Relaxed structures: Fm-3m Co(100) on Cmcm NbB(010)

9 cells of Co(100) on 5 of NbB(010), with [01-1] along [10-2]; the film is strained by −0.9% and −4.8% in the plane and +3.1% along its normal. The learned potential PET-MAD placed the film on the substrate, for up to three pairs of terminations. DFT then relaxed up to 6 Å on each side of the interface, with the rest of the substrate held and the rest of the film rigid, and the same atoms of each slab alone.

The interface (B30Co63Nb30), relaxed in r2SCAN+rVV10:
123
Lattice="-6.3284 3.2922 0 -3.1642 -6.5845 0 0 0 38.4" pbc="T T F"
Nb -8.705 -3.293 7.104
Nb -5.54 -3.293 7.104
Nb -2.376 -3.293 7.104
Nb -5.54 -0.001 7.104
Nb -2.376 -0.001 7.104
B -3.958 -4.943 7.841
B -7.122 -1.651 7.841
B -3.958 -1.651 7.841
B -0.794 -1.651 7.841
B -3.958 1.641 7.841
B -5.539 -4.94 8.825
B -2.375 -4.94 8.825
B -5.539 -1.647 8.825
B -2.375 -1.647 8.825
B -5.539 1.645 8.825
Nb -7.119 -3.295 9.585
Nb -3.954 -3.294 9.585
Nb -7.119 -0.002 9.585
Nb -3.954 -0.002 9.585
Nb -0.79 -0.002 9.585
Nb -5.537 -4.937 11.402
Nb -2.373 -4.937 11.402
Nb -5.537 -1.645 11.402
Nb -2.373 -1.645 11.402
Nb -5.537 1.647 11.402
B -7.119 -3.292 12.156
B -3.955 -3.292 12.156
B -7.119 0 12.156
B -3.955 0 12.156
B -0.791 0 12.156
B -8.702 -3.292 13.182
B -5.537 -3.292 13.182
B -2.373 -3.292 13.182
B -5.537 0 13.182
B -2.373 0 13.182
Nb -3.954 -4.94 13.914
Nb -7.12 -1.647 13.913
Nb -3.957 -1.645 13.912
Nb -7.118 1.646 13.918
Nb -3.957 1.647 13.918
Nb -8.703 -3.296 15.777
Nb -5.542 -3.294 15.752
Nb -2.37 -3.298 15.756
Nb -5.54 0.002 15.771
Nb -2.375 -0.002 15.758
B -3.961 -4.927 16.528
B -7.123 -1.653 16.536
B -3.954 -1.656 16.514
B -0.79 -1.635 16.562
B -3.958 1.629 16.561
B -5.539 -1.652 17.441
B -2.376 -1.643 17.449
B -5.538 -4.944 17.451
B -2.378 -4.94 17.465
B -5.538 1.646 17.547
Nb -7.063 -3.297 18.338
Nb -3.953 -3.279 18.33
Nb -3.976 -0.057 18.345
Nb -7.161 -0.011 18.331
Nb -0.801 0.04 18.348
Co -5.468 1.688 20.1
Co -3.235 -4.916 20.43
Co -5.412 -3.834 20.472
Co -2.245 -2.656 20.468
Co -4.387 -1.61 20.515
Co -7.51 -2.688 20.642
Co -6.447 -0.558 20.608
Co -1.247 -0.511 20.646
Co -3.281 0.626 20.588
Co -7.018 -4.346 22.308
Co -9.117 -3.277 22.314
Co -3.828 -3.263 22.271
Co -4.875 0.075 22.31
Co -6.981 1.127 22.296
Co -4.862 -5.432 22.358
Co -5.927 -2.17 22.374
Co -2.808 -1.067 22.364
Co -8.056 -1.041 22.355
Co -3.305 -4.893 24.129
Co -5.417 -3.802 24.122
Co -7.532 -2.708 24.128
Co -2.246 -2.704 24.118
Co -4.358 -1.613 24.132
Co -6.465 -0.509 24.123
Co -1.191 -0.512 24.126
Co -3.308 0.588 24.129
Co -5.417 1.682 24.122
Co -4.888 -5.448 25.95
Co -6.997 -4.351 25.95
Co -9.107 -3.254 25.95
Co -3.833 -3.254 25.95
Co -5.942 -2.156 25.95
Co -8.052 -1.059 25.95
Co -2.778 -1.059 25.95
Co -4.887 0.039 25.95
Co -6.997 1.136 25.95
Co -3.305 -4.9 27.756
Co -5.415 -3.802 27.756
Co -7.524 -2.705 27.756
Co -2.251 -2.705 27.756
Co -4.36 -1.608 27.756
Co -6.47 -0.51 27.756
Co -1.196 -0.51 27.756
Co -3.305 0.587 27.756
Co -5.415 1.685 27.756
Co -4.888 -5.448 29.562
Co -6.997 -4.351 29.562
Co -9.107 -3.254 29.562
Co -3.833 -3.254 29.562
Co -5.942 -2.156 29.562
Co -8.052 -1.059 29.562
Co -2.778 -1.059 29.562
Co -4.887 0.039 29.562
Co -6.997 1.136 29.562
Co -3.305 -4.9 31.367
Co -5.415 -3.802 31.367
Co -7.524 -2.705 31.367
Co -2.251 -2.705 31.367
Co -4.36 -1.608 31.367
Co -6.47 -0.51 31.367
Co -1.196 -0.51 31.367
Co -3.305 0.587 31.367
Co -5.415 1.685 31.367

The strained slab of Fm-3m Co(100) alone (Co63), relaxed in r2SCAN+rVV10:
63
Lattice="-6.3284 3.2922 0 -3.1642 -6.5845 0 0 0 24" pbc="T T F"
Co -3.308 -4.9 6.576
Co -5.418 -3.803 6.576
Co -7.527 -2.705 6.576
Co -2.254 -2.705 6.576
Co -4.363 -1.608 6.576
Co -6.473 -0.51 6.576
Co -1.199 -0.51 6.576
Co -3.308 0.587 6.576
Co -5.418 1.684 6.576
Co -4.89 -5.449 8.353
Co -7 -4.351 8.353
Co -9.109 -3.254 8.353
Co -3.836 -3.254 8.353
Co -5.945 -2.156 8.353
Co -8.055 -1.059 8.353
Co -2.781 -1.059 8.353
Co -4.89 0.038 8.353
Co -7 1.136 8.353
Co -3.308 -4.9 10.179
Co -5.418 -3.803 10.179
Co -7.527 -2.705 10.179
Co -2.254 -2.705 10.179
Co -4.363 -1.608 10.179
Co -6.473 -0.51 10.179
Co -1.199 -0.51 10.179
Co -3.308 0.587 10.179
Co -5.418 1.684 10.179
Co -4.89 -5.449 12
Co -7 -4.351 12
Co -9.109 -3.254 12
Co -3.836 -3.254 12
Co -5.945 -2.156 12
Co -8.055 -1.059 12
Co -2.781 -1.059 12
Co -4.89 0.038 12
Co -7 1.136 12
Co -3.308 -4.9 13.806
Co -5.418 -3.803 13.806
Co -7.527 -2.705 13.806
Co -2.254 -2.705 13.806
Co -4.363 -1.608 13.806
Co -6.473 -0.51 13.806
Co -1.199 -0.51 13.806
Co -3.308 0.587 13.806
Co -5.418 1.684 13.806
Co -4.89 -5.449 15.612
Co -7 -4.351 15.612
Co -9.109 -3.254 15.612
Co -3.836 -3.254 15.612
Co -5.945 -2.156 15.612
Co -8.055 -1.059 15.612
Co -2.781 -1.059 15.612
Co -4.89 0.038 15.612
Co -7 1.136 15.612
Co -3.308 -4.9 17.418
Co -5.418 -3.803 17.418
Co -7.527 -2.705 17.418
Co -2.254 -2.705 17.418
Co -4.363 -1.608 17.418
Co -6.473 -0.51 17.418
Co -1.199 -0.51 17.418
Co -3.308 0.587 17.418
Co -5.418 1.684 17.418
